Relaxed structures from a DFT study of interstitial H near the interface of Al2O3 on Al0.25Ga0.75N(0001)

They can include metastable forms and reference structures, such as a clean host or a free molecule. Learned potentials proposed many of the starting structures, and made any amorphous part.

A periodic cell (Al71Ga56H5N75O79, net moment 1 μB), relaxed in HSE06:
286
Lattice="11.4785 0 0 -0.4415 11.47 0 -0.3357 -0.4538 23.5157" pbc="T T T"
N 5.58 3.178 0.009
N 0.796 10.081 0.037
N 8.714 2.394 0.136
N 2.528 4 0.102
N 10.94 4.8 0.088
N 7.839 5.494 0.065
N 0.35 1.679 0.179
N 4.713 6.293 0.186
N 6.92 8.59 0.182
N 3.952 9.322 0.237
N 6.541 0.154 0.297
N 1.736 7.088 0.262
N 10.038 7.845 0.322
N 9.108 10.916 0.312
Al 5.186 1.455 0.688
Ga 2.18 2.176 0.688
Ga 10.465 3.013 0.716
Ga 7.347 3.716 0.677
Ga 4.328 4.465 0.732
Ga 2.561 10.607 0.721
Ga 1.21 5.264 0.766
Ga 9.568 6 0.8
Ga 6.536 6.763 0.775
Al 3.487 7.57 0.836
Ga 0.353 8.35 0.844
Ga 10.951 11.327 0.774
Al 8.283 0.715 0.871
Ga 8.664 9.092 0.895
Al 5.664 9.833 0.853
N 5.194 1.395 2.622
N 2.153 2.164 2.672
N 10.497 2.981 2.664
N 7.394 3.724 2.679
N 4.333 4.492 2.684
N 1.221 5.315 2.715
N 6.52 6.797 2.732
N 3.396 7.552 2.725
N 5.656 9.888 2.741
N 2.544 10.64 2.671
N 10.941 11.349 2.711
N 8.244 0.679 2.751
N 9.607 6.012 2.757
N 0.388 8.305 2.787
N 8.72 9.087 2.812
Al 3.473 0.897 3.233
Ga 2.555 4.011 3.249
Al 6.504 0.181 3.327
Ga 0.326 1.685 3.265
Ga 8.731 2.475 3.344
Ga 5.635 3.188 3.302
Ga 4.752 6.278 3.345
Ga 3.863 9.359 3.338
Ga 10.946 4.744 3.364
Ga 7.828 5.5 3.351
Al 1.676 7.042 3.365
Ga 10.065 7.803 3.377
Ga 6.949 8.576 3.401
Ga 0.807 10.115 3.381
Ga 9.164 10.885 3.388
N 3.475 0.826 5.115
N 6.527 0.176 5.234
N 0.264 1.706 5.205
N 2.558 4.027 5.184
N 8.781 2.476 5.309
N 5.637 3.207 5.268
N 10.931 4.697 5.332
N 7.811 5.538 5.309
N 4.795 6.305 5.308
N 1.659 7.03 5.269
N 10.035 7.832 5.331
N 3.837 9.374 5.293
N 0.827 10.131 5.334
N 9.178 10.834 5.345
N 6.987 8.558 5.353
Ga 2.131 2.166 5.565
Ga 8.289 0.677 5.917
Ga 5.167 1.42 5.884
Al 10.514 2.944 5.935
Ga 7.408 3.727 5.91
Ga 4.305 4.494 5.881
Ga 1.231 5.235 5.937
Ga 9.608 6.016 5.917
Al 6.529 6.8 5.904
Ga 3.427 7.572 5.908
Ga 0.348 8.328 5.93
Al 8.735 9.081 5.925
Ga 5.629 9.865 5.904
Al 2.556 10.636 5.906
Ga -0.08 -0.066 5.955
H 1.991 2.207 7.364
N 5.137 1.441 7.85
N 4.249 4.487 7.836
N 6.532 6.802 7.795
N 8.75 9.091 7.824
N 2.565 10.622 7.824
N -0.06 -0.037 7.929
N 8.28 0.704 7.882
N 10.503 2.888 7.865
N 7.425 3.696 7.869
N 1.259 5.216 7.93
N 9.623 6.001 7.864
N 3.429 7.619 7.867
N 0.347 8.322 7.885
N 5.58 9.875 7.857
N 2.024 2.239 8.426
Ga 5.614 3.23 8.444
Ga 4.758 6.296 8.413
Ga 6.956 8.616 8.433
Ga 6.496 0.192 8.498
Al 8.739 2.449 8.459
Ga 10.912 4.706 8.512
Ga 7.841 5.518 8.466
Ga 1.673 7.055 8.506
Ga 10.057 7.788 8.503
Al 3.852 9.376 8.466
Ga 0.806 10.102 8.543
Ga 9.187 10.877 8.495
Ga 3.424 0.885 8.607
Al 2.584 4.029 8.601
Al 0.247 1.664 8.686
N 8.77 2.474 10.347
N 4.772 6.281 10.337
N 5.597 3.271 10.387
N 7.809 5.537 10.418
N 6.933 8.7 10.369
N 3.847 9.411 10.367
N 9.21 10.876 10.445
N 6.461 0.207 10.463
N 2.666 4.027 10.493
N 10.874 4.693 10.489
N 1.686 7.035 10.485
N 10.058 7.757 10.453
N 0.844 10.05 10.515
N 3.389 0.871 10.564
N 0.256 1.664 10.608
Ga 7.399 3.718 10.923
Ga 1.221 5.219 10.935
Al 4.4 4.576 11.027
Ga 6.504 6.872 10.958
Ga 3.493 7.594 10.973
Ga 8.741 9.103 10.999
Al 5.587 9.909 10.988
Ga 8.282 0.684 11.055
Ga 5.138 1.514 11.066
Ga 2.08 2.232 11.081
Al 10.432 2.94 11.092
Al 2.55 10.585 11.148
Ga -0.078 -0.197 11.226
Ga 9.533 6.011 11.177
Ga 0.333 8.259 11.151
H 8.323 0.71 12.595
O 6.601 7.358 12.723
O 5.32 9.909 12.73
O 7.337 3.374 12.759
O 4.763 4.778 12.782
O 1.125 4.995 12.755
O 3.874 7.477 12.778
O 9.069 8.961 12.823
O 4.75 2.036 12.873
O 10.388 2.998 12.908
O 2.577 10.757 12.942
O 1.881 2.434 13.016
O 9 6.117 13.014
O -0.248 10.714 13.017
O 0.23 7.875 13.056
Al 5.699 3.395 13.649
Al 8.156 7.653 13.56
Al 0.513 3.55 13.684
Al 5.323 8.295 13.697
Al 8.742 2.861 13.78
Al 3.992 6.046 13.816
Al 0.825 6.38 13.812
Al 4.16 10.731 13.85
Al 3.332 2.166 14.002
Al 10.571 9.188 13.959
Al 1.14 11.144 14.209
O 8.693 1.279 14.629
O -0.378 5.386 14.635
O 2.406 6.174 14.666
O 5.55 0.396 14.823
Al 9.323 5.715 14.806
O 6.969 8.566 14.756
O 4.158 3.533 14.864
O 5.108 6.788 14.919
O 4.249 9.301 14.876
O 3.11 0.685 15.004
O 9.585 7.612 14.998
O 0.446 0.8 15.077
O 6.71 2.913 15.093
O 9.027 3.965 15.078
O 0.746 9.642 15.14
O 9.479 10.197 15.123
Al 10.171 0.448 15.266
Al 7.05 1.08 15.442
O 0.832 3.36 15.416
O 7.519 5.856 15.542
Al 8.01 9.544 15.843
Al 6.511 7.245 16.012
Al 7.504 4.144 16.201
Al -0.132 4.747 16.345
Al 4.518 0.751 16.361
Al 2.351 6.342 16.437
O 7.274 11.011 16.41
Al 0.546 1.934 16.567
Al 4.356 3.855 16.606
Al 4.027 9.023 16.564
O 2.512 8.094 16.743
O 10.309 1.289 16.785
O 9.737 5.701 16.843
Al 0.986 9.104 16.785
O 0.741 6.132 16.903
Al 9.636 7.479 16.921
O 6.154 1.334 17.039
O 7.981 8.18 16.988
O 3.816 2.26 17.144
O 5.933 4.415 17.244
O 5.309 7.943 17.227
O 3.271 5.111 17.301
O 10.803 8.774 17.312
O 3.953 10.656 17.299
O -0.215 3.415 17.565
O 8.489 3.706 17.684
Al 7.164 0.285 17.933
O 1.502 1.332 18.009
Al 9.608 2.387 17.96
O 1.567 9.806 18.364
O 8.486 1.105 18.65
Al 9.075 5.249 18.571
Al 3.263 2.234 18.823
O 9.724 7.126 18.88
Al 5.066 7.582 18.948
Al 10.272 9.202 18.988
Al 1.515 -0.087 19.101
Al 5.887 4.549 19.066
O 5.899 10.702 19.084
O 2.101 3.591 19.221
Al 2.924 5.219 19.245
O 8.677 10.021 19.214
Al 4.082 10.568 19.21
O -0.638 10.918 19.185
Al 0.273 3.357 19.339
O 4.645 5.922 19.31
O 3.742 8.731 19.26
O 1.686 6.564 19.363
O 3.395 0.522 19.468
O 10.55 2.059 19.486
O 4.779 3.198 19.529
O 10.636 4.842 19.513
Al 1.948 8.366 19.523
Al 9.841 0.387 19.561
O 7.524 5.129 19.578
Al -0.181 6.576 19.694
Al 7.103 9.6 19.719
O 6.496 8.008 19.803
O 0.124 8.431 19.957
O 1.58 -0.351 21.011
O 6.703 1.994 21.199
O 0.538 3.523 21.215
O 3.04 5.038 21.169
O 3.982 10.527 21.18
O 9.278 0.522 21.284
O 2.051 8.587 21.338
O 3.395 2.198 21.413
Al 5.22 2.851 21.411
O 5.788 4.676 21.409
Al 3.179 0.37 21.531
O 8.919 3.762 21.466
Al 7.582 5.043 21.515
O 10.813 6.293 21.455
O 7.22 9.672 21.489
O 8.011 6.839 21.607
O 4.822 7.557 21.585
O 10.007 9.191 21.604
Al 0.471 9.509 21.61
Al 2.233 3.553 21.733
Al 10.578 4.468 21.685
Al 8.316 2.033 21.756
Al 4.465 5.813 21.835
Al 6.62 7.988 21.752
Al 3.673 8.919 21.889
Al 9.621 7.457 22.01
Al 8.733 10.388 22.011
H 0.006 1.204 22.675
H 6.246 -0.335 22.79
H 1.373 6.674 22.76
N 3.156 0.426 23.512

A periodic cell (Al71Ga56H5N75O79, net moment 1 μB), relaxed in HSE06:
286
Lattice="11.4785 0 0 -0.4415 11.47 0 -0.3357 -0.4538 23.5157" pbc="T T T"
N 3.489 0.886 0.013
N 5.575 3.18 0.041
N 2.528 3.999 0.117
N 10.948 4.795 0.114
N 7.84 5.495 0.069
N 0.8 10.091 0.062
N 0.354 1.683 0.2
N 8.722 2.399 0.153
N 4.709 6.291 0.203
N 6.918 8.594 0.185
N 6.532 0.164 0.317
N 1.733 7.082 0.279
N 10.038 7.844 0.325
N 3.945 9.329 0.251
N 9.112 10.922 0.326
Al 5.171 1.459 0.725
Ga 2.181 2.18 0.72
Ga 10.474 3.007 0.749
Ga 7.346 3.719 0.686
Ga 4.318 4.465 0.764
Ga 1.219 5.255 0.801
Ga 9.569 6 0.806
Ga 6.536 6.764 0.778
Al 3.484 7.574 0.845
Ga 0.353 8.352 0.849
Ga 2.564 10.624 0.755
Ga 10.954 11.34 0.804
Al 8.28 0.719 0.879
Ga 8.664 9.093 0.895
Al 5.662 9.836 0.859
N 5.167 1.394 2.669
N 2.15 2.17 2.695
N 10.511 2.971 2.703
N 7.394 3.726 2.687
N 4.312 4.491 2.723
N 6.518 6.798 2.734
N 3.394 7.559 2.731
N 5.657 9.891 2.744
N 2.548 10.669 2.716
N 10.943 11.371 2.747
N 8.236 0.684 2.757
N 1.235 5.303 2.754
N 9.608 6.013 2.762
N 0.389 8.307 2.79
N 8.72 9.088 2.811
Al 6.497 0.183 3.334
Al 3.439 0.931 3.329
Ga 0.361 1.699 3.346
Ga 5.634 3.193 3.317
Ga 2.546 3.978 3.337
Ga 4.749 6.283 3.348
Ga 3.865 9.365 3.34
Ga 8.731 2.476 3.35
Ga 10.946 4.746 3.377
Ga 7.828 5.503 3.354
Al 1.678 7.045 3.371
Ga 10.065 7.806 3.379
Ga 6.949 8.578 3.401
Ga 0.805 10.115 3.39
Ga 9.156 10.888 3.384
N 6.518 0.178 5.237
N 3.403 0.897 5.246
N 0.311 1.722 5.303
N 8.782 2.475 5.311
N 5.643 3.213 5.276
N 2.544 3.981 5.289
N 10.926 4.705 5.338
N 7.81 5.543 5.309
N 4.793 6.314 5.307
N 1.663 7.036 5.271
N 10.034 7.837 5.33
N 3.84 9.384 5.29
N 0.823 10.127 5.334
N 9.164 10.836 5.335
N 6.986 8.561 5.352
Ga 11.382 -0.082 5.941
Ga 8.283 0.68 5.919
Ga 5.173 1.429 5.896
Ga 2.096 2.196 5.929
Al 10.505 2.955 5.944
Ga 7.414 3.732 5.913
Ga 4.319 4.506 5.885
Ga 1.222 5.254 5.945
Ga 9.604 6.025 5.917
Al 6.529 6.804 5.905
Ga 3.428 7.582 5.91
Ga 0.346 8.329 5.932
Al 8.732 9.084 5.925
Ga 5.63 9.868 5.908
Al 2.552 10.63 5.91
N 5.159 1.446 7.85
N 4.274 4.498 7.828
N 6.535 6.806 7.794
N 8.751 9.094 7.822
N 2.58 10.597 7.805
N -0.084 -0.058 7.889
N 8.28 0.707 7.88
N 2.065 2.248 7.898
N 10.506 2.9 7.858
N 7.44 3.7 7.867
N 1.252 5.231 7.923
N 9.621 6.011 7.86
N 3.435 7.621 7.864
N 0.349 8.319 7.883
N 5.589 9.876 7.857
Ga 5.629 3.235 8.435
Ga 4.761 6.299 8.409
Ga 6.962 8.616 8.433
Ga 6.499 0.193 8.497
Ga 3.39 0.921 8.5
Al 0.345 1.676 8.537
Al 8.753 2.449 8.455
Al 2.576 3.977 8.472
Ga 10.91 4.715 8.499
Ga 7.843 5.523 8.462
Ga 1.68 7.057 8.502
Ga 10.06 7.793 8.499
Al 3.861 9.376 8.461
Ga 0.81 10.104 8.524
Ga 9.186 10.883 8.491
H 1.621 0.415 9.433
N 8.777 2.475 10.339
N 4.772 6.28 10.331
N 5.608 3.274 10.373
N 2.655 3.982 10.387
N 7.812 5.539 10.412
N 10.061 7.759 10.449
N 6.941 8.7 10.369
N 3.857 9.415 10.361
N 9.219 10.883 10.442
N 6.469 0.207 10.461
N 3.388 0.898 10.498
N 0.297 1.695 10.518
N 10.876 4.704 10.473
N 1.697 7.026 10.478
N 0.849 10.027 10.516
Ga 7.407 3.72 10.914
Ga 1.235 5.199 10.887
Ga 5.144 1.52 11.033
Al 10.449 2.946 11.047
Al 4.386 4.564 10.983
Ga 6.506 6.869 10.954
Ga 3.498 7.598 10.967
Ga 8.75 9.107 10.996
Al 5.597 9.909 10.983
Ga 8.289 0.69 11.051
Ga 2.091 2.24 11.078
Ga 0.338 8.241 11.149
Al 2.559 10.597 11.116
Ga -0.063 -0.189 11.195
Ga 9.538 6.012 11.167
H 8.33 0.721 12.591
O 7.338 3.37 12.748
O 4.738 4.761 12.749
O 1.157 4.99 12.718
O 6.609 7.351 12.719
O 5.335 9.908 12.724
O 3.884 7.481 12.769
O 9.078 8.959 12.819
O 4.747 2.025 12.851
O 10.403 2.985 12.872
O 2.595 10.784 12.912
O 1.884 2.434 12.996
O 9.008 6.112 13.005
O -0.239 10.726 12.997
O 0.239 7.869 13.051
Al 5.696 3.387 13.628
Al 8.166 7.648 13.554
Al 0.511 3.565 13.669
Al 5.331 8.293 13.69
Al 8.755 2.85 13.752
Al 4 6.041 13.794
Al 0.841 6.368 13.787
Al 4.171 10.733 13.834
Al 10.582 9.19 13.947
Al 3.333 2.162 13.988
Al 1.146 11.15 14.194
O 8.699 1.277 14.621
O -0.362 5.352 14.596
O 2.417 6.167 14.646
O 5.553 0.398 14.816
O 4.161 3.528 14.849
Al 9.336 5.705 14.793
O 6.976 8.561 14.75
O 5.113 6.779 14.908
O 4.254 9.304 14.865
O 3.11 0.685 14.994
O 9.6 7.6 14.987
O 0.45 0.797 15.069
O 6.704 2.909 15.081
O 9.029 3.955 15.052
O 0.753 9.644 15.125
O 9.486 10.193 15.115
Al 10.176 0.445 15.26
Al 7.054 1.082 15.433
O 0.845 3.351 15.401
O 7.527 5.85 15.533
Al 8.017 9.54 15.837
Al 6.518 7.239 16.004
Al 7.508 4.138 16.183
Al -0.116 4.74 16.329
Al 4.523 0.75 16.354
Al 2.363 6.345 16.418
O 7.281 11.007 16.404
Al 0.555 1.929 16.558
Al 4.359 3.856 16.591
Al 4.035 9.026 16.554
O 2.521 8.097 16.728
O 10.316 1.286 16.779
O 9.752 5.69 16.819
Al 0.993 9.103 16.773
O 0.747 6.139 16.864
Al 9.648 7.469 16.909
O 6.161 1.331 17.032
O 7.991 8.172 16.977
O 3.824 2.26 17.137
O 5.937 4.412 17.233
O 5.315 7.942 17.22
O 3.274 5.11 17.288
O 10.81 8.773 17.302
O 3.958 10.656 17.296
O -0.201 3.412 17.554
O 8.496 3.703 17.668
Al 7.171 0.281 17.927
O 1.512 1.327 18.001
Al 9.616 2.384 17.952
O 1.566 9.801 18.36
O 8.492 1.101 18.646
Al 9.083 5.243 18.559
Al 3.267 2.233 18.815
O 9.726 7.111 18.861
Al 5.066 7.583 18.942
Al 10.281 9.21 18.975
Al 1.523 -0.087 19.1
Al 5.889 4.545 19.054
O 5.904 10.703 19.085
O 2.106 3.591 19.216
Al 2.926 5.219 19.243
O 8.684 10.016 19.217
Al 4.085 10.567 19.212
O -0.633 10.923 19.182
Al 0.277 3.362 19.337
O 4.648 5.92 19.301
O 3.74 8.73 19.26
O 1.683 6.562 19.356
O 3.398 0.522 19.469
O 10.555 2.062 19.481
O 4.785 3.194 19.531
O 10.643 4.841 19.499
Al 1.942 8.365 19.525
Al 9.846 0.391 19.565
O 7.528 5.118 19.576
Al -0.185 6.572 19.693
Al 7.108 9.603 19.726
O 6.488 8.014 19.809
O 0.116 8.427 19.955
O 1.583 -0.349 21.016
O 6.708 2.003 21.224
O 0.543 3.527 21.218
O 3.041 5.038 21.172
O 3.98 10.527 21.188
O 9.283 0.526 21.29
O 2.044 8.586 21.343
O 3.401 2.2 21.425
Al 5.22 2.855 21.419
O 5.787 4.679 21.422
Al 3.18 0.372 21.545
O 8.928 3.765 21.477
Al 7.584 5.043 21.515
O 10.808 6.286 21.456
O 7.23 9.672 21.496
O 8.01 6.84 21.606
O 4.816 7.556 21.598
O 10.017 9.194 21.623
Al 0.471 9.516 21.627
Al 2.236 3.554 21.747
Al 10.586 4.463 21.711
Al 8.324 2.037 21.773
Al 6.617 7.99 21.755
Al 4.463 5.811 21.851
Al 3.665 8.92 21.901
Al 9.621 7.457 22.014
Al 8.741 10.392 22.023
H 0.012 1.208 22.697
H 6.225 -0.31 22.808
H 1.367 6.652 22.776

A periodic cell (Al71Ga56H5N75O79, charge -1), relaxed in HSE06:
286
Lattice="11.4785 0 0 -0.4415 11.47 0 -0.3357 -0.4538 23.5157" pbc="T T T"
N 3.489 0.886 0.006
N 5.575 3.179 0.033
N 8.721 2.398 0.149
N 2.528 4 0.114
N 10.948 4.795 0.111
N 7.842 5.493 0.068
N 0.798 10.09 0.054
N 0.353 1.683 0.192
N 4.71 6.29 0.198
N 6.918 8.591 0.18
N 3.947 9.328 0.248
N 6.532 0.163 0.308
N 1.734 7.081 0.272
N 10.039 7.842 0.319
N 9.109 10.92 0.321
Al 5.171 1.458 0.724
Ga 2.18 2.179 0.719
Ga 7.347 3.717 0.692
Ga 10.473 3.007 0.75
Ga 4.319 4.464 0.764
Ga 1.218 5.256 0.803
Ga 9.571 6 0.812
Ga 6.536 6.763 0.781
Al 3.484 7.571 0.843
Ga 0.353 8.351 0.848
Ga 2.564 10.623 0.752
Ga 10.952 11.34 0.801
Al 8.278 0.719 0.878
Ga 8.665 9.089 0.894
Al 5.664 9.836 0.858
N 5.167 1.394 2.661
N 2.15 2.171 2.686
N 10.509 2.971 2.696
N 7.394 3.723 2.687
N 4.317 4.489 2.717
N 6.519 6.795 2.731
N 3.394 7.555 2.725
N 5.66 9.891 2.738
N 2.548 10.667 2.705
N 10.94 11.369 2.736
N 8.231 0.685 2.751
N 1.232 5.305 2.751
N 9.609 6.011 2.763
N 0.389 8.305 2.782
N 8.72 9.081 2.804
Al 6.494 0.184 3.34
Al 3.439 0.931 3.327
Ga 0.36 1.698 3.345
Ga 5.634 3.189 3.326
Ga 2.547 3.981 3.335
Ga 3.867 9.362 3.336
Ga 8.734 2.473 3.36
Ga 10.947 4.742 3.388
Ga 7.829 5.5 3.362
Ga 4.749 6.281 3.353
Al 1.677 7.046 3.377
Ga 10.068 7.805 3.387
Ga 6.949 8.576 3.404
Ga 0.804 10.114 3.387
Ga 9.149 10.885 3.378
N 6.508 0.179 5.237
N 3.401 0.897 5.23
N 0.312 1.72 5.286
N 8.788 2.472 5.315
N 5.644 3.207 5.281
N 2.548 3.993 5.272
N 10.929 4.698 5.344
N 7.813 5.538 5.312
N 4.796 6.312 5.305
N 1.661 7.042 5.272
N 10.038 7.836 5.334
N 6.984 8.554 5.349
N 3.845 9.377 5.272
N 0.822 10.129 5.318
N 9.144 10.828 5.314
Ga 11.365 -0.087 5.924
Ga 8.275 0.676 5.925
Ga 5.156 1.422 5.922
Ga 2.098 2.205 5.923
Ga 7.417 3.724 5.925
Ga 4.32 4.504 5.892
Ga 9.61 6.021 5.929
Al 6.53 6.8 5.91
Ga 3.428 7.582 5.915
Al 8.729 9.079 5.927
Ga 5.628 9.866 5.912
Al 2.556 10.625 5.902
Al 10.518 2.941 5.971
Ga 1.226 5.258 5.954
Ga 0.351 8.344 5.958
N 11.323 -0.079 7.832
N 4.286 4.502 7.831
N 6.538 6.798 7.797
N 8.741 9.079 7.82
N 2.613 10.566 7.765
N 8.259 0.706 7.881
N 5.125 1.436 7.868
N 2.08 2.306 7.852
N 10.532 2.872 7.878
N 7.445 3.691 7.875
N 1.255 5.25 7.926
N 9.63 6.005 7.867
N 3.441 7.613 7.867
N 0.357 8.354 7.901
N 5.595 9.867 7.859
Ga 5.622 3.216 8.441
Ga 4.764 6.295 8.414
Ga 6.962 8.61 8.436
Ga 6.476 0.198 8.5
Ga 3.286 0.895 8.545
Al 8.773 2.438 8.46
Al 2.578 3.99 8.464
Ga 10.92 4.69 8.501
Ga 7.85 5.516 8.464
Ga 1.672 7.079 8.508
Ga 10.076 7.8 8.5
Al 3.862 9.373 8.455
Ga 9.166 10.877 8.476
Al 0.438 1.575 8.583
Ga 0.824 10.213 8.56
H 1.631 0.423 9.206
N 8.776 2.477 10.348
N 4.772 6.28 10.337
N 5.614 3.277 10.383
N 2.654 3.976 10.389
N 7.814 5.54 10.416
N 6.943 8.697 10.374
N 3.858 9.415 10.363
N 9.227 10.883 10.434
N 6.482 0.204 10.468
N 3.428 0.904 10.545
N 10.874 4.707 10.48
N 1.697 7.018 10.489
N 10.061 7.757 10.453
N 0.28 1.711 10.569
N 0.851 10.005 10.554
Ga 7.41 3.721 10.915
Ga 1.236 5.191 10.889
Ga 8.301 0.686 11.047
Ga 5.158 1.519 11.044
Al 4.384 4.56 10.982
Ga 6.507 6.868 10.954
Ga 3.495 7.6 10.966
Ga 8.757 9.112 10.988
Al 5.597 9.91 10.98
Ga 2.093 2.212 11.067
Al 10.449 2.949 11.055
Al 2.554 10.607 11.119
Ga -0.041 -0.177 11.183
Ga 9.54 6.014 11.161
Ga 0.342 8.244 11.151
H 8.342 0.724 12.59
O 1.143 4.983 12.73
O 6.605 7.346 12.724
O 5.337 9.9 12.726
O 7.349 3.391 12.761
O 4.734 4.763 12.754
O 3.877 7.477 12.775
O 9.074 8.969 12.82
O 4.778 2.03 12.877
O 10.403 2.996 12.891
O 2.596 10.786 12.93
O 1.903 2.43 13.009
O 9.005 6.12 13.009
O -0.246 10.741 13.012
O 0.229 7.874 13.066
Al 8.163 7.656 13.549
Al 5.707 3.402 13.632
Al 0.533 3.533 13.658
Al 5.324 8.287 13.686
Al 8.764 2.862 13.758
Al 3.989 6.037 13.799
Al 0.83 6.369 13.786
Al 4.177 10.727 13.831
Al 10.582 9.209 13.932
Al 3.356 2.165 13.989
Al 1.149 11.159 14.192
O 8.7 1.288 14.631
O -0.373 5.399 14.63
O 2.405 6.168 14.657
O 5.556 0.386 14.824
Al 9.326 5.717 14.791
O 6.969 8.562 14.754
O 4.162 3.543 14.859
O 5.106 6.776 14.913
O 4.25 9.299 14.867
O 3.114 0.703 15.012
O 9.57 7.609 15
O 0.453 0.809 15.072
O 6.702 2.914 15.094
O 9.031 3.966 15.066
O 0.761 9.661 15.137
O 9.488 10.198 15.119
Al 10.18 0.45 15.255
Al 7.053 1.085 15.433
O 0.827 3.362 15.402
O 7.52 5.851 15.547
Al 8.017 9.539 15.833
Al 6.509 7.241 16.003
Al 7.509 4.14 16.193
Al -0.13 4.744 16.332
Al 4.519 0.75 16.354
Al 2.352 6.338 16.427
O 7.282 11.007 16.403
Al 0.552 1.935 16.558
Al 4.364 3.859 16.599
Al 4.027 9.022 16.553
O 2.511 8.092 16.737
O 10.316 1.28 16.783
O 9.741 5.699 16.844
Al 0.99 9.111 16.777
O 0.751 6.113 16.915
Al 9.634 7.477 16.911
O 6.158 1.328 17.036
O 7.98 8.183 16.99
O 3.828 2.264 17.146
O 5.939 4.412 17.247
O 5.307 7.941 17.222
O 3.28 5.114 17.298
O 10.81 8.768 17.306
O 3.954 10.653 17.297
O -0.211 3.41 17.557
O 8.495 3.7 17.678
Al 7.171 0.277 17.923
O 1.507 1.331 18.005
Al 9.616 2.382 17.953
O 1.568 9.806 18.364
O 8.491 1.099 18.646
Al 9.08 5.244 18.566
Al 3.269 2.236 18.821
O 9.725 7.129 18.881
Al 5.064 7.582 18.943
Al 10.275 9.197 18.983
Al 1.519 -0.085 19.101
Al 5.89 4.546 19.066
O 5.903 10.701 19.083
O 2.104 3.592 19.217
Al 2.926 5.22 19.244
O 8.682 10.017 19.218
Al 4.083 10.568 19.208
O -0.635 10.916 19.185
Al 0.275 3.362 19.335
O 4.649 5.921 19.311
O 3.741 8.73 19.262
O 1.69 6.565 19.371
O 3.398 0.523 19.468
O 10.554 2.059 19.484
O 4.784 3.195 19.539
O 10.642 4.844 19.501
Al 1.945 8.368 19.527
Al 9.844 0.387 19.563
O 7.53 5.12 19.582
Al -0.18 6.573 19.691
Al 7.106 9.599 19.721
O 6.489 8.011 19.806
O 0.124 8.429 19.959
O 1.582 -0.347 21.015
O 6.71 2.004 21.218
O 0.542 3.527 21.216
O 3.043 5.035 21.173
O 3.981 10.528 21.185
O 9.281 0.524 21.287
O 2.049 8.591 21.344
O 3.397 2.199 21.422
Al 5.221 2.854 21.426
O 5.79 4.679 21.42
Al 3.179 0.372 21.545
O 8.93 3.764 21.475
Al 7.586 5.042 21.522
O 10.812 6.286 21.455
O 7.226 9.671 21.491
O 8.011 6.84 21.605
O 4.817 7.557 21.594
O 10.013 9.193 21.614
Al 0.472 9.516 21.625
Al 2.235 3.554 21.749
Al 10.588 4.465 21.712
Al 8.325 2.037 21.772
Al 4.464 5.811 21.849
Al 6.618 7.988 21.755
Al 3.668 8.922 21.901
Al 9.622 7.455 22.01
Al 8.738 10.39 22.02
H 0.01 1.21 22.689
H 6.224 -0.311 22.801
H 1.367 6.65 22.769
